Relaxed point defects in KSb5S8 (Pc)

Each is one defect in a periodic cell, named by the atoms that it adds and removes. Nearby atoms may have rearranged, and its site needn't be the most stable one. Unless it was free, the lattice is the bulk crystal's, which may come from another functional.

One interstitial S atom (K8S65Sb40, charge -1, atomic moments summing to 0.7 μB), relaxed in r2SCAN+rVV10:
113
Lattice="-8 0 9.0444 -8.3643 0 -9.1384 0 -19.4372 0" pbc="T T T"
S -8.045 -8.987 -8.686
S -8.172 -2.173 -8.713
S -9.818 -16.36 -7.176
S -8.304 -5.478 -7.027
Sb -9.872 -2.507 -6.958
Sb -8.273 -14.409 -6.801
S -6.391 -18.789 -6.655
S -6.623 -11.643 -6.732
K -9.91 -10.887 -6.705
S -5.762 -3.316 -6.244
S -10.807 -7.781 -5.978
Sb -8.112 -18.53 -4.915
S -6.901 -15.66 -4.925
S -8.747 -1.552 -4.945
S -5.563 -6.392 -4.466
K -12.397 -1.002 -4.469
Sb -6.992 -4.305 -4.408
Sb -5.128 -12.615 -4.26
S -11.982 -10.516 -4.186
S -12.013 -17.253 -4.117
S -3.811 -10.494 -4.104
S -8.32 -9.579 -4.137
Sb -9.273 -7.206 -4.112
S -10.744 -4.549 -4.075
Sb -10.455 -14.975 -4.001
S -8.902 -12.778 -3.657
S -6.693 -19.108 -2.968
S -13.791 -3.21 -2.669
S -5.617 -3.159 -2.652
Sb -10.012 -10.581 -2.643
Sb -5.533 -16.921 -2.522
S -3.975 -14.066 -2.483
S -12.081 -13.957 -2.474
Sb -12.353 -5.274 -2.384
Sb -13.617 -16.811 -2.26
K -13.941 -8.58 -2.228
S -10.672 -7.883 -2.241
S -2.482 -7.868 -2.208
Sb -4.138 -5.143 -2.231
K -5.779 -8.591 -2.084
Sb -9.339 -3.017 -1.934
S -2.322 -0.745 -1.931
S -9.388 -16.135 -1.778
S -10.584 -0.865 -1.782
Sb -7.632 -13.83 -1.691
S -14.712 -11.649 -1.43
S -6.403 -11.638 -1.369
S -7.699 -5.825 -1.432
S -10.937 -4.308 -0.58
S -4.498 -17.862 -0.393
S -12.329 -17.691 -0.348
S -2.863 -3.9 -0.294
S -7.756 -2.118 -0.162
Sb -4.066 -0.901 -0.237
K -0.151 -18.498 0.044
K -7.8 -18.173 -0.049
Sb -2.641 -15.283 0.004
Sb -10.757 -15.237 0.032
S -9.282 -13.068 0.014
S -1.181 -13.19 0.062
Sb -9.218 -6.866 0.238
Sb -1.061 -6.888 0.309
Sb -11.85 -0.921 0.332
Sb -13.183 -12.209 0.432
S -12.33 -9.844 0.414
Sb -6.4 -4.543 0.445
Sb -4.894 -12.211 0.5
S -4.051 -9.829 0.46
S -7.831 -8.978 0.501
Sb -14.627 -4.491 0.515
S -14.602 -15.194 0.666
S -6.303 -15.009 0.726
S -4.897 -6.7 0.791
S -13.069 -6.668 0.865
S -10.22 -19.061 1.698
S -2.669 -0.34 1.747
Sb -14.089 -8.892 1.898
Sb -5.804 -8.838 1.934
S -9.458 -16.165 1.951
S -8.156 -5.306 1.963
S -10.866 -2.764 2.048
Sb -8.809 -1.637 2.113
Sb -7.974 -14.165 2.266
S -6.33 -11.613 2.382
K -9.738 -10.827 2.394
Sb -13.22 -16.543 2.498
S -5.426 -3.15 2.73
S -6.285 -18.733 2.776
Sb -4.986 -16.489 2.844
Sb -3.622 -5.561 2.83
Sb -11.864 -5.581 2.884
S -11.677 -13.736 3.132
S -10.573 -7.753 3.128
S -3.484 -13.788 3.201
S -6.703 -15.489 4.27
S -5.437 -6.321 4.358
K -12.095 -1.077 4.426
Sb -6.723 -4.132 4.531
Sb -7.877 -18.424 4.624
S -8.407 -1.445 4.639
S -11.823 -17.336 4.846
Sb -4.951 -12.629 4.812
Sb -10.356 -15.054 4.979
S -8.13 -9.566 4.97
Sb -9.04 -7.175 4.986
S -10.451 -4.445 5.221
S -8.807 -12.791 5.426
S -6.369 -19.01 6.497
Sb -9.844 -10.505 6.482
S -9.271 -16.215 7.279
Sb -7.553 -13.842 7.301
Sb -9.109 -2.975 7.272
S -7.611 -5.737 7.724

One interstitial K atom (K9S64Sb40, charge +1), loosely relaxed in r2SCAN+rVV10:
113
Lattice="-8 0 9.0444 -8.3643 0 -9.1384 0 -19.4372 0" pbc="T T T"
S -8.187 -2.199 -8.761
S -8.011 -8.99 -8.633
S -9.818 -16.175 -7.146
S -8.145 -5.455 -6.978
Sb -9.805 -2.527 -6.952
Sb -8.326 -14.17 -6.745
S -6.619 -11.549 -6.711
K -9.96 -10.869 -6.634
S -6.965 -17.954 -6.476
S -10.686 -7.825 -5.898
S -8.33 -1.552 -5.143
S -6.862 -15.065 -4.759
Sb -8.376 -18.54 -4.588
S -5.312 -6.466 -4.488
Sb -6.728 -4.386 -4.43
S -12.149 -17.287 -4.172
S -3.934 -17.246 -4.174
Sb -5.171 -12.513 -4.198
S -12.01 -10.482 -4.076
Sb -10.616 -15.014 -4.024
S -3.74 -10.433 -3.99
S -8.293 -9.624 -4.048
Sb -9.151 -7.247 -4.038
S -10.507 -4.39 -3.904
S -9.062 -12.799 -3.601
S -6.658 -19.159 -2.9
S -13.753 -3.119 -2.676
S -12.249 -14.042 -2.46
Sb -10.035 -10.561 -2.548
S -5.55 -3.22 -2.541
Sb -13.844 -16.936 -2.424
Sb -5.602 -16.944 -2.407
S -4.058 -13.991 -2.425
Sb -12.215 -5.087 -2.335
S -10.07 -0.734 -2.316
S -10.597 -7.831 -2.162
Sb -4.006 -5.203 -2.17
K -5.706 -8.621 -2.052
K -13.882 -8.545 -2.105
S -2.338 -7.803 -2.111
Sb -9.006 -3.104 -1.957
S -2.242 -0.739 -1.914
S -9.521 -16.251 -1.802
Sb -7.799 -13.879 -1.682
S -14.696 -11.615 -1.38
S -7.68 -5.741 -1.364
S -6.58 -11.686 -1.328
Sb -11.838 -0.942 -0.752
S -12.604 -17.941 -0.481
S -10.837 -3.81 -0.45
S -4.45 -17.876 -0.383
S -2.706 -3.937 -0.307
Sb -4.01 -0.914 -0.23
K -8.104 -18.445 -0.021
K -0.283 -18.417 -0.009
Sb -10.892 -15.353 -0.02
S -9.483 -13.209 0.043
S -1.279 -13.028 0.03
Sb -2.694 -15.121 0.095
Sb -9.147 -6.869 0.278
Sb -0.964 -6.88 0.342
S -7.82 -2.192 0.307
S -7.834 -8.987 0.434
Sb -5.049 -12.261 0.533
Sb -13.163 -12.222 0.475
S -4.145 -9.901 0.53
S -12.284 -9.834 0.475
Sb -14.473 -4.585 0.506
Sb -6.299 -4.477 0.56
S -6.473 -15.129 0.739
S -14.601 -14.86 0.73
S -12.936 -6.664 0.857
S -4.795 -6.71 0.937
S -10.729 -0.441 1.458
K -13.888 -0.938 1.664
S -2.62 -0.348 1.77
S -9.683 -16.411 1.928
Sb -14.051 -8.953 1.963
Sb -5.896 -8.96 2.018
Sb -9.551 -2.601 2.006
S -7.974 -5.435 2.085
Sb -8.189 -14.43 2.3
S -6.489 -11.613 2.397
K -9.739 -10.93 2.456
S -6.25 -18.753 2.558
Sb -5.089 -16.495 2.711
Sb -13.228 -16.108 2.769
Sb -11.632 -5.709 2.825
Sb -3.514 -5.656 2.833
S -5.275 -3.258 2.761
S -13.309 -3.474 2.889
S -11.713 -13.654 3.178
S -3.582 -13.717 3.24
S -10.43 -7.885 3.185
S -8.507 -1.601 4.079
Sb -8.009 -18.553 4.24
S -6.825 -15.631 4.234
Sb -6.631 -4.191 4.546
K -4.125 -0.96 4.531
S -5.188 -6.297 4.594
K -11.95 -1.141 4.619
Sb -5.014 -12.574 4.889
S -8.017 -9.593 5.034
Sb -8.907 -7.241 5.03
Sb -10.362 -14.965 5.135
S -10.382 -4.413 5.256
S -8.807 -12.766 5.462
S -6.64 -19.112 6.251
Sb -9.767 -10.537 6.539
Sb -9.033 -2.981 7.194
S -9.367 -16.11 7.335
Sb -7.551 -13.788 7.409
S -7.447 -5.754 7.767

One interstitial Sb atom (K8S64Sb41, charge +5), relaxed in r2SCAN+rVV10:
113
Lattice="-8 0 9.0444 -8.3643 0 -9.1384 0 -19.4372 0" pbc="T T T"
S -8.134 -2.092 -8.827
S -7.836 -8.997 -8.308
S -9.825 -16.406 -7.231
S -8.523 -5.08 -7.215
Sb -9.846 -2.356 -7.058
Sb -8.346 -14.441 -6.915
S -6.539 -11.912 -6.774
S -6.321 -18.774 -6.665
K -9.905 -10.881 -6.589
Sb -7.696 -7.295 -6.54
S -10.417 -7.722 -5.83
Sb -8.083 -18.425 -4.998
S -6.907 -15.676 -4.978
S -8.639 -1.526 -5.028
Sb -7.032 -3.845 -4.654
S -5.509 -6.108 -4.474
K -12.215 -1.031 -4.535
Sb -5.132 -12.703 -4.259
S -11.947 -17.289 -4.238
Sb -10.383 -14.84 -4.091
S -3.841 -10.538 -4.07
S -12.024 -10.43 -4.087
S -8.316 -9.585 -3.875
Sb -9.178 -7.165 -3.692
S -10.546 -4.492 -3.749
S -8.737 -12.865 -3.501
S -6.756 -18.997 -2.984
S -5.825 -2.869 -2.7
S -13.76 -3.086 -2.644
Sb -5.623 -16.84 -2.543
S -3.94 -14.082 -2.474
S -12.037 -14.028 -2.467
Sb -10.137 -10.436 -2.455
Sb -13.633 -16.899 -2.441
Sb -4.419 -4.945 -2.411
S -2.726 -7.517 -2.277
Sb -12.328 -5.082 -2.24
K -5.788 -8.62 -2.057
K -14.016 -8.578 -1.993
S -10.744 -7.949 -1.999
S -10.232 -0.714 -1.979
S -2.282 -0.72 -2.035
S -9.106 -15.962 -1.683
Sb -9.112 -2.967 -1.713
S -14.68 -11.744 -1.382
Sb -8.002 -13.699 -1.299
S -6.425 -11.842 -1.315
S -7.703 -5.789 -1.281
S -12.234 -17.762 -0.565
S -4.526 -17.802 -0.458
S -2.706 -4.022 -0.387
Sb -1.614 -6.411 -0.296
S -11.005 -3.693 -0.258
Sb -11.976 -0.992 -0.306
Sb -4 -0.782 -0.306
K -16.316 -18.427 -0.119
K -8.016 -18.516 0.007
Sb -2.698 -15.349 -0.035
S -1.231 -13.22 0.033
Sb -10.842 -15.413 0.067
S -9.658 -13.017 0.255
Sb -13.122 -12.584 0.324
S -12.08 -10.204 0.361
Sb -9.095 -6.901 0.442
Sb -14.687 -4.241 0.362
S -7.789 -2.23 0.443
S -6.561 -14.907 0.467
S -4.114 -9.919 0.487
S -7.783 -9.021 0.545
S -14.625 -15.154 0.561
Sb -4.909 -12.318 0.633
Sb -6.249 -4.537 0.587
S -4.695 -6.702 1.017
S -13.424 -6.713 1.126
S -2.558 -0.172 1.64
S -10.619 -0.372 1.69
S -9.533 -16.428 1.927
Sb -13.663 -9.565 2.049
Sb -5.78 -8.959 2.041
S -7.898 -5.478 2.16
Sb -9.527 -2.56 2.166
Sb -8.118 -14.388 2.349
S -6.374 -11.679 2.469
S -6.089 -18.845 2.636
Sb -13.157 -16.555 2.565
K -9.637 -10.828 2.562
S -13.55 -3.156 2.583
Sb -11.895 -5.542 2.741
Sb -4.889 -16.668 2.826
S -5.21 -3.3 2.787
Sb -3.458 -5.542 2.961
S -11.677 -13.798 3.132
S -10.679 -7.765 3.149
S -3.371 -13.631 3.254
S -6.681 -15.595 4.14
S -8.275 -1.663 4.19
Sb -7.824 -18.626 4.354
K -12.19 -0.972 4.426
Sb -6.615 -4.184 4.572
S -5.137 -6.314 4.668
S -11.85 -17.281 4.818
Sb -4.922 -12.577 4.909
Sb -9.116 -7.108 4.927
Sb -10.353 -15.117 5.005
S -8.201 -9.435 5.121
S -10.631 -4.15 5.159
S -8.797 -12.73 5.418
S -6.372 -19.117 6.316
Sb -9.854 -10.722 6.468
Sb -9.14 -2.951 6.989
S -9.301 -16.26 7.25
Sb -7.572 -13.907 7.331
S -7.619 -5.695 7.549

One interstitial Sb atom (K8S64Sb41, charge +3), relaxed in r2SCAN+rVV10:
113
Lattice="-8 0 9.0444 -8.3643 0 -9.1384 0 -19.4372 0" pbc="T T T"
S -8.136 -2.083 -8.807
S -7.834 -9.009 -8.313
S -9.788 -16.39 -7.211
S -8.532 -5.09 -7.215
Sb -9.837 -2.351 -7.022
Sb -8.333 -14.418 -6.856
S -6.487 -11.894 -6.753
S -6.371 -18.747 -6.599
K -9.901 -10.953 -6.55
Sb -7.78 -7.335 -6.523
S -10.395 -7.731 -5.84
S -8.655 -1.518 -4.984
Sb -8.109 -18.399 -4.918
S -6.924 -15.672 -4.939
Sb -7.043 -3.854 -4.63
K -4.212 -0.957 -4.591
S -5.516 -6.105 -4.467
K -12.273 -0.992 -4.519
S -11.992 -17.288 -4.191
S -3.848 -17.266 -4.192
Sb -5.119 -12.673 -4.221
S -11.969 -10.476 -4.072
S -3.796 -10.527 -4.135
Sb -10.464 -14.996 -4.028
S -8.267 -9.563 -3.881
S -10.562 -4.478 -3.742
S -8.925 -12.794 -3.626
Sb -9.178 -7.165 -3.642
S -6.746 -18.988 -2.931
S -5.828 -2.869 -2.685
S -13.743 -3.108 -2.608
Sb -13.707 -16.917 -2.47
Sb -5.606 -16.83 -2.492
S -12.11 -14.032 -2.473
S -3.905 -14.048 -2.456
Sb -10.014 -10.646 -2.512
Sb -4.417 -4.94 -2.419
S -2.708 -7.517 -2.283
Sb -12.277 -5.111 -2.169
K -13.955 -8.599 -2.021
K -5.76 -8.603 -2.019
S -10.707 -7.942 -1.968
S -2.288 -0.712 -2.018
S -10.336 -0.715 -1.936
S -9.367 -16.236 -1.833
Sb -7.645 -13.85 -1.688
Sb -9.186 -2.948 -1.689
S -14.675 -11.719 -1.349
S -6.445 -11.661 -1.321
S -7.667 -5.779 -1.292
S -12.515 -17.825 -0.424
S -4.484 -17.803 -0.428
S -2.694 -4.022 -0.399
Sb -1.623 -6.409 -0.286
Sb -3.998 -0.789 -0.275
S -10.962 -3.885 -0.244
Sb -12.076 -0.867 -0.236
K -16.272 -18.405 -0.108
Sb -10.746 -15.354 -0.053
K -8.085 -18.477 -0.001
Sb -2.659 -15.316 -0.013
S -9.345 -13.197 0.028
S -1.211 -13.191 0.041
Sb -13.092 -12.568 0.328
S -12.068 -10.177 0.363
Sb -9.1 -6.88 0.409
Sb -14.687 -4.251 0.363
Sb -4.922 -12.237 0.537
S -4.041 -9.852 0.529
S -7.845 -2.194 0.45
S -14.6 -15.114 0.616
S -7.788 -8.997 0.552
Sb -6.268 -4.52 0.594
S -6.333 -15.061 0.733
S -4.685 -6.632 0.988
S -13.41 -6.695 1.107
S -10.649 -0.325 1.736
S -2.543 -0.172 1.658
S -9.55 -16.391 1.918
Sb -13.646 -9.525 2.049
Sb -5.78 -8.975 2.049
S -7.915 -5.446 2.163
Sb -9.557 -2.533 2.19
Sb -8.069 -14.404 2.268
S -6.356 -11.586 2.421
K -9.6 -10.94 2.457
S -6.136 -18.787 2.566
Sb -13.159 -16.535 2.57
S -13.575 -3.153 2.603
Sb -4.969 -16.544 2.739
Sb -11.903 -5.548 2.737
S -5.198 -3.298 2.82
Sb -3.473 -5.512 2.959
S -10.677 -7.769 3.135
S -11.695 -13.808 3.157
S -3.463 -13.737 3.212
S -6.742 -15.678 4.227
S -8.288 -1.646 4.167
Sb -7.873 -18.554 4.263
S -5.141 -6.345 4.629
Sb -6.59 -4.213 4.611
Sb -4.905 -12.604 4.85
Sb -9.116 -7.103 4.912
Sb -10.346 -15.1 4.992
S -8.196 -9.435 5.081
S -10.62 -4.133 5.165
S -8.766 -12.726 5.418
S -6.472 -19.107 6.244
Sb -9.839 -10.718 6.44
Sb -9.125 -2.93 6.983
S -9.274 -16.235 7.27
Sb -7.55 -13.888 7.345
S -7.629 -5.696 7.559

One interstitial Sb atom (K8S64Sb41, charge +2, atomic moments summing to 0.6 μB), loosely relaxed in r2SCAN+rVV10:
113
Lattice="-8 0 9.0444 -8.3643 0 -9.1384 0 -19.4372 0" pbc="T T T"
S -8.134 -1.976 -8.822
S -7.71 -9.351 -8.411
S -9.769 -16.376 -7.174
Sb -9.85 -2.329 -7.072
S -8.503 -4.798 -7.025
Sb -7.986 -7.39 -6.86
Sb -8.309 -14.402 -6.828
S -6.42 -11.939 -6.687
S -6.357 -18.751 -6.577
K -9.902 -10.969 -6.551
S -10.527 -7.775 -5.856
S -8.662 -1.519 -4.997
Sb -8.108 -18.454 -4.9
S -6.917 -15.624 -4.928
Sb -7.032 -3.867 -4.596
K -12.294 -0.995 -4.596
S -5.557 -6.137 -4.473
S -11.998 -17.304 -4.2
S -3.865 -17.268 -4.18
Sb -5.092 -12.679 -4.171
S -3.75 -10.555 -4.051
S -11.99 -10.484 -4.079
Sb -10.456 -14.976 -4.016
S -8.275 -9.602 -3.936
Sb -9.148 -7.206 -3.788
S -10.573 -4.498 -3.813
S -8.945 -12.798 -3.62
S -6.726 -19.027 -2.918
S -13.74 -3.106 -2.661
S -5.745 -2.901 -2.648
Sb -13.722 -16.928 -2.495
Sb -5.63 -16.84 -2.476
S -12.123 -14.049 -2.468
Sb -10.041 -10.583 -2.501
S -3.896 -14.084 -2.418
Sb -4.367 -4.979 -2.416
Sb -12.289 -5.104 -2.218
S -2.595 -7.56 -2.148
K -13.926 -8.595 -2.013
K -5.723 -8.618 -2.045
S -10.675 -7.937 -2.049
S -10.36 -0.708 -1.985
S -2.274 -0.65 -2.019
S -9.372 -16.232 -1.817
Sb -7.662 -13.852 -1.692
Sb -9.189 -2.934 -1.735
S -14.627 -11.779 -1.346
S -6.461 -11.661 -1.305
S -7.701 -5.789 -1.327
S -12.544 -17.823 -0.445
S -4.5 -17.775 -0.436
S -2.711 -3.913 -0.377
S -10.973 -3.872 -0.301
Sb -12.1 -0.86 -0.284
Sb -3.984 -0.756 -0.264
Sb -1.548 -6.34 -0.153
K -16.24 -18.358 -0.089
K -8.102 -18.474 -0.007
Sb -10.748 -15.339 -0.038
Sb -2.651 -15.313 0.035
S -9.353 -13.191 0.034
S -1.199 -13.195 0.042
Sb -13.048 -12.575 0.364
S -12.016 -10.211 0.386
Sb -9.128 -6.89 0.359
S -7.877 -2.185 0.399
S -4.059 -9.861 0.534
S -7.796 -8.996 0.531
Sb -14.68 -4.146 0.478
S -14.607 -15.124 0.622
Sb -4.94 -12.247 0.552
Sb -6.289 -4.543 0.573
S -6.34 -15.055 0.732
S -4.735 -6.651 0.96
S -13.456 -6.682 1.063
S -2.546 -0.061 1.628
S -10.68 -0.318 1.689
S -9.55 -16.38 1.931
Sb -5.794 -8.944 2.038
Sb -13.668 -9.535 2.061
S -7.969 -5.442 2.128
Sb -9.587 -2.526 2.142
Sb -8.06 -14.393 2.28
S -6.367 -11.592 2.434
K -9.608 -10.935 2.48
S -6.153 -18.777 2.553
Sb -13.178 -16.526 2.598
Sb -4.958 -16.547 2.743
Sb -11.938 -5.614 2.736
S -13.516 -3.125 2.676
S -5.238 -3.294 2.778
Sb -3.496 -5.528 2.949
S -11.669 -13.812 3.198
S -3.468 -13.737 3.227
S -10.663 -7.795 3.196
S -8.338 -1.629 4.123
Sb -7.893 -18.551 4.248
S -6.727 -15.661 4.222
K -12.161 -0.958 4.477
S -5.19 -6.332 4.604
Sb -6.619 -4.201 4.578
Sb -4.93 -12.612 4.862
Sb -10.342 -15.124 5.02
Sb -9.097 -7.114 4.967
S -8.148 -9.444 5.078
S -10.565 -4.188 5.176
S -8.729 -12.752 5.434
S -6.494 -19.12 6.224
Sb -9.753 -10.732 6.48
Sb -9.126 -2.881 7.023
S -9.287 -16.256 7.308
Sb -7.53 -13.938 7.371
S -7.608 -5.625 7.655

S in place of one K atom (K7S65Sb40, charge +1), relaxed in r2SCAN+rVV10:
112
Lattice="-8 0 9.0444 -8.3643 0 -9.1384 0 -19.4372 0" pbc="T T T"
S -8.075 -2.108 -8.765
S -8.043 -8.779 -8.321
S -9.756 -16.28 -7.169
S -9.465 -9.544 -7.044
S -8.305 -5.24 -7.043
Sb -9.74 -2.51 -6.994
Sb -8.338 -14.238 -6.804
S -6.57 -11.577 -6.652
S -6.389 -18.709 -6.563
S -10.425 -8.042 -6.057
S -8.577 -1.583 -4.973
Sb -8.129 -18.489 -4.87
S -6.965 -15.612 -4.853
Sb -6.889 -4.076 -4.57
K -12.305 -1.033 -4.572
S -5.433 -6.23 -4.523
K -4.193 -0.966 -4.541
S -12.031 -17.316 -4.15
S -3.864 -17.251 -4.158
Sb -5.146 -12.587 -4.23
S -11.879 -10.548 -4.19
S -3.786 -10.477 -4.052
Sb -10.553 -15.08 -4.009
Sb -9.008 -7.351 -4.006
S -8.126 -9.646 -3.866
S -10.607 -4.286 -3.866
S -8.939 -12.819 -3.596
S -6.736 -19.044 -2.885
S -13.834 -3.119 -2.672
Sb -9.984 -10.692 -2.577
S -5.638 -3.061 -2.627
Sb -5.607 -16.856 -2.461
Sb -13.757 -16.924 -2.444
S -12.152 -14.041 -2.447
S -3.981 -14.016 -2.417
Sb -4.181 -5.122 -2.355
Sb -12.26 -5.086 -2.296
K -13.832 -8.634 -2.198
S -10.604 -7.815 -2.247
S -2.489 -7.673 -2.128
K -5.693 -8.559 -2.046
S -2.237 -0.761 -1.976
S -10.413 -0.658 -2.008
Sb -9.29 -2.907 -1.938
S -9.461 -16.24 -1.773
Sb -7.69 -13.863 -1.673
S -7.75 -5.748 -1.419
S -6.502 -11.678 -1.295
S -14.716 -11.602 -1.307
S -12.597 -17.84 -0.387
S -4.425 -17.82 -0.409
S -10.96 -3.854 -0.375
S -2.648 -4.057 -0.33
Sb -12.109 -0.879 -0.256
Sb -3.955 -0.814 -0.22
K -16.338 -18.409 -0.068
K -8.122 -18.464 0.01
Sb -10.826 -15.317 -0.004
Sb -2.63 -15.242 0.029
S -9.362 -13.208 0.086
S -1.207 -13.114 0.106
Sb -1.276 -6.432 0.115
Sb -9.22 -6.877 0.248
S -7.904 -8.989 0.405
Sb -6.45 -4.473 0.371
S -7.889 -2.191 0.361
Sb -13.152 -12.231 0.505
S -12.285 -9.826 0.477
S -4.204 -9.794 0.491
Sb -14.564 -4.376 0.521
Sb -4.958 -12.174 0.578
S -14.585 -14.967 0.711
S -6.381 -15.154 0.783
S -13.087 -6.65 0.94
S -4.834 -6.634 0.891
S -10.662 -0.37 1.71
S -2.503 -0.274 1.709
S -9.631 -16.4 1.949
Sb -5.953 -8.939 1.978
S -8.005 -5.43 2.027
Sb -13.876 -8.975 2.133
Sb -9.554 -2.596 2.117
Sb -8.116 -14.447 2.307
S -6.441 -11.573 2.433
K -9.719 -10.89 2.445
S -6.142 -18.824 2.534
Sb -13.228 -16.455 2.653
Sb -5 -16.534 2.702
S -13.478 -3.201 2.693
Sb -11.746 -5.58 2.762
Sb -3.748 -5.446 2.793
S -5.183 -3.36 2.759
S -3.604 -13.87 3.241
S -11.701 -13.724 3.176
S -10.55 -7.771 3.181
S -8.241 -1.735 4.107
Sb -7.864 -18.588 4.229
S -6.805 -15.794 4.246
S -5.215 -6.349 4.568
Sb -6.694 -4.18 4.579
Sb -4.923 -12.606 4.878
Sb -9.023 -7.135 5.033
Sb -10.363 -15.011 5.075
S -8.146 -9.51 5.06
S -10.45 -4.293 5.211
S -8.794 -12.736 5.487
S -6.504 -19.121 6.249
Sb -9.816 -10.623 6.519
Sb -9.017 -2.951 7.169
S -9.261 -16.173 7.297
Sb -7.517 -13.809 7.425
S -7.491 -5.749 7.689

S in place of one K atom (K7S65Sb40, charge +3), loosely relaxed in r2SCAN+rVV10:
112
Lattice="-8 0 9.0444 -8.3643 0 -9.1384 0 -19.4372 0" pbc="T T T"
S -8.045 -2.104 -8.776
S -7.978 -8.713 -7.858
S -9.72 -16.266 -7.16
S -8.327 -5.172 -7.02
Sb -9.721 -2.499 -7.013
Sb -8.321 -14.211 -6.824
S -6.453 -11.581 -6.574
S -6.361 -18.715 -6.54
S -9.133 -9.432 -6.228
S -10.633 -7.934 -5.756
S -8.583 -1.595 -4.963
Sb -8.106 -18.497 -4.861
S -6.963 -15.608 -4.836
S -8.04 -9.464 -4.567
Sb -6.893 -3.981 -4.605
K -12.27 -0.978 -4.608
S -5.42 -6.171 -4.534
K -4.175 -0.943 -4.526
S -12.14 -10.754 -4.375
S -12.037 -17.283 -4.171
S -3.845 -17.243 -4.152
Sb -5.147 -12.615 -4.246
Sb -10.617 -15.13 -4.127
S -3.79 -10.5 -4.088
Sb -9.172 -6.891 -3.89
S -10.552 -4.635 -3.911
S -9.033 -12.667 -3.577
S -6.709 -19.04 -2.881
S -13.658 -3.2 -2.727
S -5.666 -3.005 -2.636
Sb -13.788 -16.987 -2.465
Sb -5.6 -16.842 -2.457
S -12.177 -13.971 -2.519
S -3.946 -14.032 -2.398
Sb -10.99 -11.721 -2.424
Sb -4.23 -5.091 -2.403
K -13.803 -8.643 -2.178
Sb -12.259 -5.217 -2.225
K -5.685 -8.595 -2.125
S -10.438 -7.904 -2.121
S -2.52 -7.611 -2.106
S -2.192 -0.761 -1.991
S -10.394 -0.696 -1.973
S -9.458 -16.22 -1.86
Sb -9.184 -2.882 -1.801
Sb -7.73 -13.84 -1.707
S -7.716 -5.749 -1.415
S -6.527 -11.65 -1.288
S -14.69 -11.567 -1.24
S -12.624 -17.871 -0.404
S -4.358 -17.808 -0.439
S -10.93 -3.952 -0.404
S -2.612 -4.069 -0.331
Sb -12.109 -0.893 -0.234
Sb -3.905 -0.795 -0.228
K -16.301 -18.41 -0.051
Sb -10.875 -15.385 -0.077
K -8.119 -18.445 -0.048
Sb -2.601 -15.255 0.014
S -9.388 -13.251 0.072
S -1.197 -13.111 0.102
Sb -1.336 -6.39 0.089
Sb -9.215 -6.925 0.199
S -7.888 -2.191 0.339
S -7.793 -8.975 0.389
Sb -6.412 -4.479 0.409
Sb -13.112 -12.24 0.545
Sb -4.904 -12.175 0.474
S -12.224 -9.836 0.486
S -4.095 -9.823 0.499
Sb -14.568 -4.352 0.55
S -6.465 -15.26 0.709
S -14.564 -14.917 0.697
S -4.802 -6.659 0.845
S -13.064 -6.652 0.976
S -10.643 -0.384 1.713
S -2.462 -0.235 1.692
S -9.703 -16.479 1.877
Sb -5.832 -8.767 1.915
S -7.971 -5.402 2.04
Sb -9.563 -2.616 2.151
Sb -8.183 -14.56 2.28
S -6.465 -11.685 2.344
Sb -13.63 -8.946 2.276
K -9.68 -10.87 2.432
S -6.162 -18.895 2.479
Sb -5.049 -16.588 2.545
Sb -13.2 -16.459 2.705
S -13.449 -3.151 2.667
Sb -11.708 -5.553 2.756
Sb -3.689 -5.404 2.796
S -5.174 -3.329 2.774
S -3.715 -13.963 3.114
S -11.692 -13.765 3.193
S -10.552 -7.755 3.197
S -8.212 -1.784 4.082
Sb -7.878 -18.617 4.171
S -6.82 -15.881 4.165
Sb -5.33 -12.664 4.426
S -5.186 -6.404 4.498
Sb -6.643 -4.26 4.574
Sb -10.321 -15.014 5.107
S -8.149 -9.499 5.086
Sb -9.029 -7.14 5.059
S -10.456 -4.249 5.21
S -8.782 -12.723 5.491
S -6.498 -19.159 6.199
Sb -9.828 -10.648 6.502
Sb -9.014 -2.952 7.137
S -9.185 -16.165 7.306
Sb -7.457 -13.779 7.454
S -7.472 -5.821 7.721
